Relaxed structures: amorphous Ge48As5S25Se22

A learned potential made each cell by melting and quenching, and DFT then relaxed it at 0 K.

A cell of the glass, with its volume free (As4Ge48S25Se22), relaxed in r2SCAN+rVV10:
99
Lattice="13.513 0 0 0 13.513 0 0 0 13.513" pbc="T T T"
S 6.754 1.016 0.022
S 11.248 2.763 0.014
S 11.103 6.523 0.014
Ge 7.317 6.553 0.146
Ge 7.27 12.279 0.813
Ge 9.691 8.127 0.872
As 4.781 12.058 1.803
Ge 11.859 3.688 1.92
S 0.321 9.989 1.927
Se 11.22 11.974 1.881
Se 0.754 4.175 2.047
Ge 0.889 1.568 2.052
Se 4.577 3.895 2.192
Se 3.31 7.533 2.191
Ge 5.811 0.933 2.305
S 8.103 3.663 2.264
Ge 6.572 5.385 2.322
Ge 11.538 9.454 2.374
S 7.996 13.462 2.842
S 9.316 6.97 2.919
Ge 0.081 12.306 2.855
As 5.929 10.248 2.99
Ge 9.881 4.797 3.05
Ge 1.443 8.449 3.2
S 12.082 1.783 3.289
Se 13.175 6.95 3.704
Ge 3.667 5.9 4.118
Ge 7.361 11.837 4.317
S 6.049 6.078 4.416
Ge 1.153 4.418 4.692
Ge 11.839 8.705 4.833
Ge 4.425 10.333 4.93
Ge 7.729 8.526 5.03
Se 9.261 10.656 4.964
Ge 12.42 3.177 5.125
Ge 2.175 9.431 5.275
Se 12.977 12.385 5.282
Se 2.118 2.047 5.416
Se 5.915 2.013 5.417
Ge 10.228 4.332 5.428
Se 3.806 12.559 5.445
Ge 10.788 6.704 6.031
Ge 6.008 13.188 6.042
Ge 13.492 10.233 6.1
Ge 8.401 2.418 6.248
Se 2.724 7.325 6.189
S 5.89 9.506 6.477
S 9.235 0.242 6.688
Ge 0.049 1.835 6.935
Ge 3.946 2.435 7.085
S 4.041 4.649 7.148
Se 8.743 7.421 7.133
S 12.239 6.851 7.81
Ge 4.61 7.913 7.784
S 0.783 3.88 7.864
Ge 6.046 5.606 7.903
S 7.468 3.095 8.293
S 10.926 3.273 8.276
Ge 10.484 9.092 8.387
Se 13.388 10.119 8.499
Se 2.234 13.119 8.516
As 3.369 9.964 8.604
S 8.496 10.711 8.59
Ge 6.157 13.19 8.642
Ge 12.495 4.829 8.737
Ge 8.636 12.972 8.701
Ge 12.492 0.735 9.321
Se 2.097 6.79 9.397
Ge 2.939 1.768 9.51
Ge 9.183 3.612 9.649
Ge 0.35 12.216 9.642
Se 5.071 11.343 9.782
S 6.809 8.279 10.039
S 5.338 1.264 10.166
S 8.904 5.701 10.323
Ge 10.24 0.284 10.364
As 5.028 5.435 10.398
Ge 2.858 8.665 10.629
Ge 2.547 4.728 10.683
S 10.491 8.702 10.74
Ge 7.363 10.404 10.687
Se 12.652 5.167 11.036
Se 0.218 1.845 11.08
Ge 10.782 6.587 11.318
Ge 5.055 7.729 11.334
Se 9.042 2.074 11.392
S 10.145 12.192 11.946
Ge 0.55 11.372 12.031
Se 1.015 9.026 12.105
Ge 4.916 0.33 12.303
Se 6.285 4.474 12.27
Se 3.186 1.972 12.823
S 2.689 5.603 12.858
Ge 4.065 11.418 12.934
Ge 12.049 12.465 13.126
S 2.004 12.466 13.324
Ge 12.951 1.292 13.362
Ge 4.164 4.073 13.409
S 5.6 8.065 13.443

A cell of the glass, with its volume free (As6Ge48S25Se22), relaxed in r2SCAN+rVV10:
101
Lattice="13.645 0 0 0 13.645 0 0 0 13.645" pbc="T T T"
Ge 1.854 7.293 0.217
Ge 10.915 1.736 0.424
S 10.67 9.345 0.45
Ge 4.961 11.519 0.363
Ge 1.214 2.63 0.732
S 12.05 3.62 0.865
Ge 12.866 9.49 0.953
S 6.583 5.296 1.196
S 2.931 10.976 1.196
S 2.866 1.014 1.411
S 13.541 7.41 1.43
Ge 9.89 12.055 1.612
Ge 6.426 13.171 1.699
Se 3.44 6.535 1.805
Se 8.057 2.161 2.021
Ge 7.345 9.165 1.998
S 9.805 5.952 2.17
Ge 9.678 8.22 2.163
As 10.073 0.988 2.626
As 3.439 2.798 2.612
Se 13.454 10.916 2.753
Se 7.821 11.331 2.966
Ge 7.748 5.549 3.158
Se 13.396 1.298 3.526
S 0.4 4.878 3.569
Ge 11.188 11.107 3.556
Ge 11.528 2.933 3.724
Ge 2.001 6.478 3.728
S 5.187 13.218 3.68
Ge 1.391 2.921 3.979
Ge 6.825 7.797 3.996
Ge 7.118 3.054 4.058
Ge 4.937 1.684 4.243
As 10.83 8.743 4.261
Se 3.311 9.386 4.939
S 3.811 5.529 4.972
Ge 1.059 8.372 5.132
Ge 4.77 7.619 5.339
Se 11.143 12.779 5.27
Ge 8.635 8.782 5.4
S 8.146 1.705 5.554
S 1.151 11.881 5.828
S 9.643 5.296 5.984
Ge 12.209 5.322 6.264
Se 1.474 3.119 6.422
S 4.823 1.429 6.495
Se 11.664 2.743 6.577
Se 8.542 10.673 6.846
Ge 12.759 12.023 6.771
S 1.24 6.805 7.054
Ge 8.712 7.049 7.086
Ge 3.008 5.217 7.272
S 12.385 9.873 7.327
Ge 2.785 1.308 7.417
S 6.04 4.243 7.475
Ge 7.596 2.597 7.57
Ge 2.276 12.544 7.649
Ge 9.771 3.704 7.664
Se 5.018 7.709 7.704
Se 4.368 11.458 7.737
Ge 10.33 9.868 8.247
Ge 6.793 6.207 8.347
Se 12.869 13.511 8.629
S 10.021 7.718 8.748
S 8.954 13.312 8.782
Ge 12.368 5.478 8.861
Ge 7.04 0.775 9.2
Ge 1.503 8.111 9.159
S 0.194 3.828 9.371
As 0.927 12.1 9.629
Ge 5.391 12.502 9.64
Se 3.294 1.865 9.663
As 10.127 4.797 9.769
Se 6.765 10.556 10.062
S 2.712 6.307 10.347
Se 13.012 7.367 10.266
As 10.531 2.475 10.469
Se 10.651 10.662 10.479
Ge 8.662 11.887 10.47
Ge 6.423 6.742 10.823
Ge 2.053 0.198 10.995
Ge 12.783 3.161 11.239
Se 6.11 4.367 11.445
S 3.406 9.663 11.371
Ge 7.401 1.297 11.631
Ge 4.137 7.466 11.906
Ge 4.22 12.788 11.862
Ge 1.156 5.692 12.056
Se 8.49 7.011 12.091
Ge 0.333 1.342 12.429
S 2.425 3.714 12.439
S 8.276 12.957 12.393
Ge 9.217 2.71 12.559
Ge 12.251 5.166 12.618
S 0.074 10.25 12.675
Se 5.293 1.246 12.832
Se 12.12 13.568 13.048
Ge 7.962 4.893 13.053
Ge 2.177 9.638 13.243
Ge 4.503 3.749 13.488
Se 6.273 9.448 13.566

A cell of the glass, with its volume free (As4Ge48S25Se22), relaxed in r2SCAN+rVV10:
99
Lattice="13.5617 0 0 0 13.5617 0 0 0 13.5617" pbc="T T T"
Ge 2.045 12.508 0.031
Ge 2.144 6.202 0.148
S 2.07 10.006 0.114
S 2.552 2.255 0.395
Ge 13.079 12.514 0.421
Ge 9.243 3.213 0.511
S 13.278 4.573 0.898
Ge 0.365 2.463 1.217
As 7.262 4.476 1.547
Ge 7.887 8.001 1.489
S 8.996 10.264 1.629
Se 3.972 5.549 1.807
S 9.871 6.856 1.78
As 6.083 2.322 1.904
Ge 9.867 13.407 1.912
Ge 2.746 8.589 1.961
Ge 5.336 11.433 2.042
Ge 3.754 3.181 2.205
S 9.982 2.022 2.329
Ge 10.916 8.833 2.423
S 4.96 9.293 2.459
Se 11.928 12.325 2.52
S 3.513 12.636 2.657
S 0.472 1.999 3.349
Ge 8.871 11.747 3.384
Se 1.184 9.989 3.574
S 6.628 12.15 3.803
Ge 8.045 4.674 3.987
Ge 7.718 8.371 4.047
Ge 2.716 1.809 4.109
Se 10.397 4.892 4.467
Ge 2.868 11.504 4.511
Se 0.531 6.327 4.57
S 6.875 6.443 5.037
Se 9.962 8.646 4.981
Ge 1.314 8.391 5.442
Ge 6.63 10.227 5.373
Se 3.448 3.983 5.501
Ge 10.171 11.135 5.476
Se 7.523 2.989 5.662
Se 10.871 1.045 5.844
Se 3.623 8.047 5.83
Se 1.446 12.913 5.764
Ge 9.856 3.191 5.998
Ge 4.313 10.327 6.168
Ge 1.388 4.885 6.287
S 4.97 0.744 6.444
S 13.387 3.282 6.414
S 8.082 11.51 6.614
S 13.528 9.18 6.979
Ge 11.943 7.386 7.279
Ge 7.792 6.462 7.393
Ge 4.232 2.602 7.514
Ge 3.224 13.241 7.46
S 6.826 8.62 7.587
Ge 10.438 0.572 8.146
S 10.297 4.124 8.061
Ge 13.248 12.818 8.293
Se 2.063 5.756 8.359
S 11.031 12.025 8.403
Ge 12.579 3.648 8.508
S 5.725 5.744 8.452
Ge 3.667 10.991 8.517
Se 2.47 1.557 8.736
S 8.407 1.099 8.781
Ge 8.092 10.223 8.803
Ge 13.351 6.033 9.024
Ge 5.988 3.52 9.104
Se 10.917 8.727 9.173
Ge 5.068 7.84 9.472
Se 5.922 11.685 9.476
Se 12.204 1.429 9.574
Ge 8.689 3.215 9.747
Se 1.3 9.384 10.192
Ge 0.192 11.515 10.423
S 0.931 3.229 11.186
Ge 11.36 7.619 11.227
Se 6.937 8.49 11.205
S 1.833 12.751 11.302
Ge 4.924 3.58 11.434
As 0.009 6.653 11.372
Se 9.82 12.314 11.359
Ge 5.508 10.386 11.508
Se 9.554 6.101 11.557
As 3.591 6.988 11.627
Ge 10.439 3.836 11.805
Ge 3.104 9.354 11.757
Ge 11.911 11.342 12.141
Ge 12.851 4.475 12.188
S 6.472 4.994 12.31
Ge 2.632 4.058 12.414
S 4.96 13.527 12.53
S 8.123 1.601 12.644
Se 11.488 9.179 13.045
Ge 5.85 1.929 13.062
Ge 5.54 6.931 13.247
Se 12.551 1.207 13.324
Ge 6.326 11.941 13.347
Ge 8.674 12.962 13.325

A cell of the glass, with its volume free (As6Ge48S25Se22), relaxed in r2SCAN+rVV10:
101
Lattice="13.6519 0 0 0 13.6519 0 0 0 13.6519" pbc="T T T"
As 0.579 0.014 0.093
S 5.081 5.204 0.266
Ge 7.079 11.068 0.416
Ge 4.188 8.346 0.633
Se 11.413 3.872 0.753
Se 3.397 10.762 0.837
Ge 11.251 11.535 0.848
Se 8.612 12.988 0.807
Ge 0.685 6.306 0.925
As 12.032 0.395 1.137
S 13.529 10.766 1.219
Ge 6.946 0.941 1.323
Ge 10.696 6.06 1.312
Ge 7.679 7.178 1.624
Ge 4.085 3.655 1.792
Se 12.508 7.475 1.936
S 8.576 9.39 1.93
Se 4.955 13.613 2.158
Ge 2.527 5.546 2.455
Se 1.729 1.578 2.708
Se 7.911 2.637 2.654
Se 3.43 7.702 2.89
S 9.261 6.048 2.975
Ge 13.226 0.625 3.281
S 11.108 11.175 3.38
Ge 9.977 13.22 3.916
Ge 9.265 9.979 3.989
Ge 0.921 10.384 4.168
S 1.534 5.099 4.43
As 5.114 0.378 4.508
Ge 6.483 2.443 4.55
S 4.103 10.799 4.638
Se 7.83 11.871 4.587
Se 12.288 2.303 4.711
S 0.126 12.6 4.669
Ge 2.894 1.546 4.755
As 5.449 4.665 4.888
S 6.743 8.114 5.041
Ge 3.133 3.946 5.495
Ge 12.878 9.02 5.892
Ge 4.992 9.19 5.869
S 8.183 1.987 5.994
Ge 10.31 8.88 6.04
As 2.442 10.973 6.217
S 10.739 12.904 6.214
Ge 2.15 13.455 6.307
S 3.452 7.713 6.5
Se 9.708 6.647 6.622
Ge 11.597 1.368 6.817
Se 13.321 6.811 6.885
Ge 7.445 7.173 7.029
Ge 8.479 12.628 6.989
Ge 6.267 4.996 7.159
S 2.511 4.359 7.628
Se 0.102 0.003 7.662
Se 5.829 10.565 7.696
Se 4 0.578 7.821
As 9.314 10.307 7.791
Ge 7.614 3.025 7.892
S 13.356 10.099 7.928
S 9.676 3.649 8.597
Ge 2.845 8.269 8.621
Ge 4.423 4.805 8.73
Ge 7.451 9.004 8.747
Ge 0.331 8.064 8.792
Ge 3.882 10.493 9.213
Ge 10.142 1.258 9.32
Ge 13.048 3.405 9.251
Ge 11.321 10.798 9.375
Ge 3.228 12.895 9.62
S 6.718 13.048 9.804
Ge 0.97 0.174 9.853
Ge 6.782 1.645 9.89
Se 4.177 6.858 10.019
Se 1.543 2.491 10.446
S 10.932 8.658 10.386
S 11.9 1.959 10.64
Ge 5.134 3.393 10.664
Se 12.656 5.34 10.929
Ge 9.452 3.961 11.023
Se 7.029 4.929 11.045
S 8.662 1.718 11.198
Ge 13.085 7.916 11.19
S 5.022 10.2 11.212
Se 0.969 10.624 11.249
Ge 6.847 8.62 11.282
Se 11.089 12.356 11.737
Ge 13.379 12.712 11.664
S 3.796 13.475 11.682
Ge 5.828 12.428 11.899
S 8.37 10.345 12.093
Ge 3.48 4.485 12.303
Ge 10.429 9.285 12.743
Ge 0.879 2.342 12.845
Ge 13.309 4.54 13.111
S 6.173 2.001 13.185
Se 9.295 6.93 13.173
S 1.89 7.755 13.19
Ge 7.212 4.1 13.527
Ge 1.43 10.029 13.528
S 3.052 2.535 13.56

A cell of the glass, with its volume free (As4Ge48S25Se22), relaxed in r2SCAN+rVV10:
99
Lattice="13.5337 0 0 0 13.5337 0 0 0 13.5337" pbc="T T T"
Se 4.328 12.532 0.006
S 11.88 5.715 0.09
Ge 12.011 8.094 0.148
S 11.633 11.383 0.081
Se 9.52 8.278 0.396
Ge 9.572 10.568 0.489
Se 9.722 1.002 0.558
Ge 7.351 1.439 0.682
Ge 6.51 12.687 0.799
Ge 4.053 8.597 1.373
Se 4.579 4.377 1.456
S 1.313 11.647 1.584
S 8.231 4.561 1.958
Se 6.331 9.246 2.137
Ge 12.708 11.363 2.106
Ge 6.516 3.123 2.318
Ge 9.883 13.364 2.588
S 9.147 11.182 2.653
Ge 2.581 10.182 2.815
Ge 6.702 11.467 2.978
S 0.164 3.21 3.217
S 12.019 13.25 3.206
Ge 4.452 6.078 3.286
S 1.257 6.799 3.301
Ge 11.364 2.883 3.392
Se 12.243 9.44 3.383
Se 11.198 5.446 3.469
As 3.365 2.332 3.85
S 8.669 0.894 4.077
Ge 13.491 5.2 4.218
Se 8.515 7.814 4.195
Ge 0.926 8.894 4.229
Se 3.801 11.809 4.214
As 5.702 2.547 4.637
Ge 6.663 6.343 4.648
Ge 6.839 13.229 4.982
As 4.072 4.317 5.121
Ge 9.754 6.159 5.334
Se 4.21 8.38 5.339
Se 8.044 4.423 5.536
Se 0.875 13.289 5.567
Ge 2.583 1.351 5.979
S 12.142 7.629 5.956
Ge 11.129 2.42 6.088
Ge 4.389 10.551 6.205
Ge 0.517 4.677 6.57
S 8.125 11.921 6.592
Ge 5.655 7.078 6.814
Ge 0.513 8.476 6.783
Ge 12.711 0.666 6.986
Se 4.339 0.241 7.221
Se 1.854 6.512 7.229
Se 11.453 12.173 7.277
Se 9.088 1.911 7.439
S 11.99 4.225 7.528
Ge 10.929 6.48 7.538
As 2.04 3.059 7.63
Ge 6.469 10.733 7.587
Se 7.413 8.561 7.69
S 2.75 10.5 7.748
Ge 8.682 4.538 8.097
Ge 4.488 5.648 8.646
Ge 8.946 13.186 8.584
Ge 0.494 1.573 8.825
Ge 5.144 1.952 8.842
Ge 0.101 8.691 9.324
S 6.846 5.027 9.42
Ge 3.433 11.805 9.464
Ge 11.804 11.748 9.609
S 6.77 0.261 9.665
Ge 5.908 11.672 9.813
S 0.265 10.886 9.901
S 4.403 7.636 10.068
Ge 1.869 0.033 10.206
Se 10.161 10.149 10.203
Se 0.231 5.305 10.352
Se 9.969 6.671 10.484
Ge 7.3 7.313 10.468
Ge 13.09 3.062 10.584
Ge 2.285 8.292 10.647
S 3.717 1.306 10.719
S 11.867 0.023 10.852
Ge 11.653 8.398 11.049
Se 10.724 2.979 11.108
S 2.834 10.418 11.389
S 3.46 4.589 11.586
Ge 6.703 9.983 11.597
Se 7.038 2.703 12.223
Ge 10.321 5.029 12.211
Ge 0.318 13.336 12.235
S 0.577 2.244 12.493
Ge 1.186 5.313 12.636
Ge 3.152 2.537 12.682
S 1.644 7.635 12.68
S 7.98 11.681 12.732
S 6.844 6.446 12.764
Ge 4.568 10.173 12.959
Ge 4.465 6.164 13.101
Ge 8.083 4.624 13.229

A cell of the glass, with its volume free (As6Ge48S25Se22), relaxed in r2SCAN+rVV10:
101
Lattice="13.7108 0 0 0 13.7108 0 0 0 13.7108" pbc="T T T"
Se 1.793 11.321 0.042
Ge 0.953 4.459 0.288
Ge 13.259 1.269 0.497
Ge 13.177 11.606 0.545
Ge 7.54 4.499 0.634
S 9.836 4.578 0.71
S 4.513 2.19 0.904
Se 0.818 6.844 0.919
Ge 3.388 4.221 0.99
Ge 8.629 8.099 1.123
S 3.931 8.658 1.24
S 9.708 12.024 1.189
As 12.371 9.58 1.613
Ge 9.246 0.805 1.655
Se 13.264 3.232 1.829
Ge 5.449 7.093 1.994
S 13.434 13.328 2.015
Ge 9.656 6.202 2.262
Ge 5.663 11.533 2.319
S 6.941 13.595 2.373
Ge 8.002 3.075 2.635
S 11.776 6.74 2.628
Ge 7.598 9.719 2.658
Ge 5.727 1.856 2.953
Se 4.271 5.286 2.971
Ge 10.918 11.081 2.983
S 6.343 8.088 3.784
S 10.148 0.73 3.999
S 9.388 9.757 4.07
Se 3.9 0.82 4.176
As 8.796 4.928 4.215
S 2.633 9.845 4.544
Ge 11.907 12.942 4.574
Ge 8.392 12.978 4.637
Ge 11.843 6.486 4.829
Se 0.514 6.4 5.014
S 13.057 10.082 5.049
As 10.987 4.173 5.073
Ge 1.032 8.668 5.586
S 7.371 1.008 5.803
Se 5.712 11.429 5.787
Ge 5.374 0.081 5.892
Ge 7.001 5.864 5.853
Se 3.662 6.867 6.093
S 2.855 3.496 6.178
Se 1.098 0.059 6.541
Ge 3.61 10.47 6.502
Ge 10.878 7.891 6.659
Se 10.611 12.25 6.74
Ge 11.757 10.216 6.912
Se 8.461 7.635 7.028
Ge 2.65 1.626 7.406
Ge 10.976 4.362 7.547
S 12.589 2.789 7.619
Ge 2.697 5.265 7.589
Se 7.051 3.771 7.667
Ge 1.954 11.942 7.836
S 4.606 0.655 7.889
Ge 4.027 8.463 7.99
As 1.422 8.56 8.011
Ge 5.901 5.954 8.371
Ge 11.813 6.491 8.447
Ge 13.708 10.486 8.482
Ge 0.595 6.325 8.668
Ge 7.844 10.347 8.78
Ge 9.092 3.478 8.903
S 9.789 1.405 9.413
S 4.015 5.22 9.424
Ge 11.966 2.027 9.628
Se 2.147 2.428 9.582
Ge 7.905 6.984 9.661
S 10.24 9.859 9.827
Se 7.008 12.402 9.811
S 12.871 13.696 9.957
As 2.925 12.454 10.103
Ge 10.372 7.532 10.219
S 6.914 8.895 10.409
Ge 1.235 0.486 10.622
Se 13.323 10.193 10.832
S 8.94 4.531 10.91
S 0.847 6.477 10.874
S 5.5 3.092 11.172
Se 12.246 3.766 11.194
Ge 1.012 4.194 11.425
Se 3.266 8.709 11.446
Ge 1.81 10.717 11.488
Ge 9.663 10.644 11.96
Ge 7.618 12.216 12.115
Ge 7.447 3.36 12.167
Ge 5.264 1.116 12.342
Se 11.46 7.186 12.284
Se 7.852 1.029 12.693
Se 1.57 1.221 12.893
S 4.008 5.557 12.899
Ge 5.444 9.183 12.886
Se 11.209 1.066 12.991
Ge 11.173 12.375 13.016
Se 5.441 11.592 13.436
Ge 2.785 7.341 13.46
Ge 10.582 8.982 13.603
As 6.881 6.812 13.699
